Relaxed point defects in Y3Ga5O12 (Ia-3d)

Each is one defect in a periodic cell, named by the atoms that it adds and removes. Nearby atoms may have rearranged, and its site needn't be the most stable one. Unless it was free, the lattice is the bulk crystal's, which may come from another functional.

Sn in place of one Ga atom (Ga19O48SnY12, charge -1), loosely relaxed in r2SCAN:
80
Lattice="6.1411 6.1411 -6.1411 6.1411 6.1411 6.1411 6.1411 -6.1411 -6.1411" pbc="T T T"
O 11.953 0.823 -10.255
Ga 10.738 0.014 -9.152
Ga 15.344 3.068 -9.213
O 13.529 2.408 -8.859
O 9.511 1.232 -8.502
Ga 12.274 3.064 -7.691
O 8.555 3.431 -7.359
O 7.971 -0.361 -6.841
O 7.031 -4.006 -6.465
O 11.59 1.825 -6.516
O 12.952 4.289 -6.484
Ga 9.199 -1.549 -6.155
Y 9.205 1.532 -6.155
Y 15.312 4.593 -6.175
Ga 9.311 4.592 -6.126
O 6.864 1.806 -5.819
O 10.435 -0.341 -5.485
O 14.085 6.471 -5.424
O 8.264 5.799 -5.247
O 8.563 -2.697 -4.876
O 14.663 2.727 -4.911
O 9.949 3.351 -4.913
Y 6.177 -3.027 -4.602
Ga 6.123 2.987 -4.603
Y 12.282 3.053 -4.614
O 12.617 0.731 -4.358
O 6.478 -0.668 -4.3
O 11.917 5.451 -4.323
O 8.875 1.229 -3.772
O 15.713 4.921 -3.748
O 9.575 7.404 -3.717
O 4.904 2.342 -3.372
O 7.357 3.724 -3.436
O 13.519 8.519 -3.416
Y 10.736 -0.054 -3.135
Y 4.606 0 -3.066
Ga 7.685 0.005 -3.07
Ga 9.22 3.063 -3.078
Ga 10.735 6.131 -3.088
Y 13.817 6.137 -3.094
Y 7.692 6.168 -3.036
O 13.516 3.804 -2.79
O 4.908 -2.38 -2.739
O 11.078 2.398 -2.709
O 8.845 -1.259 -2.417
O 2.701 1.205 -2.415
O 9.554 4.898 -2.387
O 11.946 6.807 -1.86
O 6.504 0.692 -1.837
O 5.807 5.417 -1.821
Ga 12.304 3.166 -1.55
Y 12.241 9.16 -1.564
Y 6.145 3.081 -1.541
O 9.862 8.852 -1.258
O 8.489 2.77 -1.243
O 3.762 3.404 -1.24
O 10.217 0.322 -0.85
O 4.343 -0.332 -0.737
O 7.994 6.474 -0.681
O 11.55 4.345 -0.339
Ga 6.143 -0.001 -0.008
Y 3.124 1.549 0.045
Ga 9.132 1.54 -0.025
Y 9.226 4.604 -0.009
Ga 6.143 6.138 -0.016
Ga 12.283 6.143 -0.008
Ga 9.217 7.682 0.001
O 5.476 1.848 0.33
O 11.437 10.222 0.328
O 6.833 4.309 0.351
O 10.456 6.508 0.683
O 9.882 2.704 1.205
Ga 6.148 3.08 1.539
O 8.931 4.905 2.324
O 4.863 3.703 2.688
Ga 7.687 6.116 2.96
Ga 9.214 3.073 3.063
Ga 9.208 9.207 3.068
O 6.465 5.215 3.966
Sn 6.19 6.141 6.083

Sn in place of one Ga atom (Ga19O48SnY12, charge +1), loosely relaxed in r2SCAN:
80
Lattice="6.1411 6.1411 -6.1411 6.1411 6.1411 6.1411 6.1411 -6.1411 -6.1411" pbc="T T T"
O 11.929 0.691 -10.447
Ga 10.748 0 -9.212
O 13.497 2.397 -8.884
O 9.567 1.235 -8.522
Ga 12.269 3.073 -7.681
O 8.537 3.408 -7.368
O 7.997 -0.329 -6.817
O 6.817 -4.296 -6.48
O 11.595 1.838 -6.482
O 12.973 4.293 -6.49
Ga 9.225 -1.531 -6.14
Ga 6.175 0.001 -6.088
Y 9.221 1.54 -6.135
Ga 9.209 4.609 -6.14
Y 15.364 4.6 -6.149
O 6.832 1.847 -5.793
O 7.975 5.804 -5.453
O 14.138 6.47 -5.467
O 10.45 -0.336 -5.45
O 8.522 -2.722 -4.919
O 14.678 2.733 -4.916
O 9.9 3.436 -4.884
Y 6.132 -3.063 -4.614
Y 12.312 3.021 -4.617
Ga 6.128 3.068 -4.602
O 6.478 -0.697 -4.285
O 12.626 0.683 -4.302
O 12.038 5.414 -4.341
O 8.875 1.213 -3.769
O 15.708 4.906 -3.762
O 9.455 7.41 -3.799
O 4.903 2.378 -3.407
O 7.357 3.745 -3.4
O 13.519 8.521 -3.409
Ga 3.075 -3.067 -3.069
Ga 9.179 -3.016 -3.073
Y 4.597 0 -3.072
Ga 7.676 0 -3.071
Y 10.756 0 -3.071
Ga 9.179 3.016 -3.07
Ga 3.075 3.068 -3.074
Y 7.583 6.141 -3.071
Sn 10.746 6.141 -3.071
Y 13.912 6.14 -3.071
O 4.904 -2.379 -2.735
O 11.049 2.4 -2.74
O 13.519 3.761 -2.734
O 8.875 -1.213 -2.374
O 2.728 1.23 -2.389
O 9.456 4.87 -2.344
O 6.478 0.697 -1.857
O 5.788 5.45 -1.837
O 12.038 6.868 -1.802
Y 6.132 3.063 -1.531
Ga 12.286 3.073 -1.539
Y 12.312 9.261 -1.523
O 9.9 8.846 -1.259
O 8.521 2.722 -1.224
O 3.759 3.411 -1.233
O 4.304 -0.332 -0.671
O 10.45 0.336 -0.693
O 7.976 6.479 -0.691
O 11.594 4.328 -0.367
Ga 6.174 -0.001 -0.055
Y 3.04 1.548 -0.051
Ga 12.279 0.002 -0.004
Ga 9.226 1.53 -0.003
Y 9.183 4.594 0.049
Ga 6.138 6.138 0.002
Ga 9.21 7.674 -0.003
O 6.817 4.296 0.337
O 11.595 10.444 0.34
O 5.454 1.813 0.365
O 10.445 6.473 0.67
O 9.9 2.73 1.232
Ga 6.145 3.068 1.538
O 8.869 4.911 2.387
O 4.909 3.741 2.738
Ga 7.677 6.141 3.069
O 6.484 5.458 4.299

Sn in place of one Ga atom (Ga19O48SnY12, atomic moments summing to 0.8 μB), relaxed in r2SCAN:
80
Lattice="6.1411 6.1411 -6.1411 6.1411 6.1411 6.1411 6.1411 -6.1411 -6.1411" pbc="T T T"
O 11.925 0.685 -10.453
Ga 10.747 0 -9.212
O 13.478 2.4 -8.883
O 9.57 1.241 -8.528
Ga 12.258 3.071 -7.682
O 8.54 3.409 -7.371
O 8.017 -0.329 -6.814
O 6.814 -4.299 -6.481
O 11.586 1.845 -6.475
O 12.991 4.286 -6.516
Ga 9.236 -1.53 -6.141
Ga 6.179 0.007 -6.099
Ga 12.278 0.004 -6.133
Y 9.217 1.543 -6.134
Ga 9.214 4.607 -6.134
Y 15.358 4.597 -6.15
O 6.85 1.854 -5.767
O 7.961 5.788 -5.466
O 14.157 6.471 -5.471
O 10.455 -0.332 -5.443
O 8.504 -2.696 -4.925
O 14.681 2.732 -4.913
O 9.897 3.422 -4.889
Y 6.137 -3.063 -4.616
Y 12.313 3.044 -4.614
Ga 6.117 3.07 -4.601
O 12.106 5.382 -4.371
O 6.476 -0.689 -4.287
O 12.625 0.688 -4.296
O 8.877 1.216 -3.762
O 15.71 4.9 -3.756
O 9.387 7.441 -3.832
O 4.899 2.372 -3.403
O 7.337 3.741 -3.401
O 13.533 8.535 -3.424
Ga 3.076 -3.062 -3.076
Ga 9.175 -3.028 -3.079
Y 4.599 0 -3.072
Ga 7.677 0 -3.072
Y 10.755 0 -3.071
Ga 9.174 3.028 -3.064
Ga 3.076 3.062 -3.067
Y 7.602 6.141 -3.072
Sn 10.747 6.142 -3.071
Y 13.892 6.141 -3.071
O 4.9 -2.372 -2.74
O 11.05 2.395 -2.737
O 13.532 3.747 -2.719
O 8.877 -1.215 -2.381
O 2.729 1.225 -2.384
O 9.388 4.842 -2.312
O 6.476 0.689 -1.856
O 5.785 5.457 -1.831
O 12.107 6.9 -1.771
Y 6.137 3.063 -1.528
Ga 12.28 3.079 -1.537
Y 12.313 9.238 -1.527
O 9.897 8.86 -1.254
O 8.504 2.696 -1.217
O 3.768 3.404 -1.226
O 4.304 -0.335 -0.677
O 10.455 0.332 -0.7
O 7.962 6.494 -0.678
O 11.597 4.324 -0.351
Ga 6.179 -0.007 -0.044
Y 3.04 1.544 -0.027
Ga 9.236 1.53 -0.002
Y 9.182 4.597 0.025
Ga 9.214 7.675 -0.009
O 5.456 1.818 0.349
O 6.815 4.299 0.338
O 11.585 10.437 0.333
O 10.445 6.476 0.675
O 9.909 2.737 1.224
Ga 6.14 3.062 1.535
O 8.87 4.916 2.382
O 4.909 3.746 2.735
Ga 7.677 6.141 3.07
O 6.484 5.453 4.294
Ga 6.136 6.137 6.131
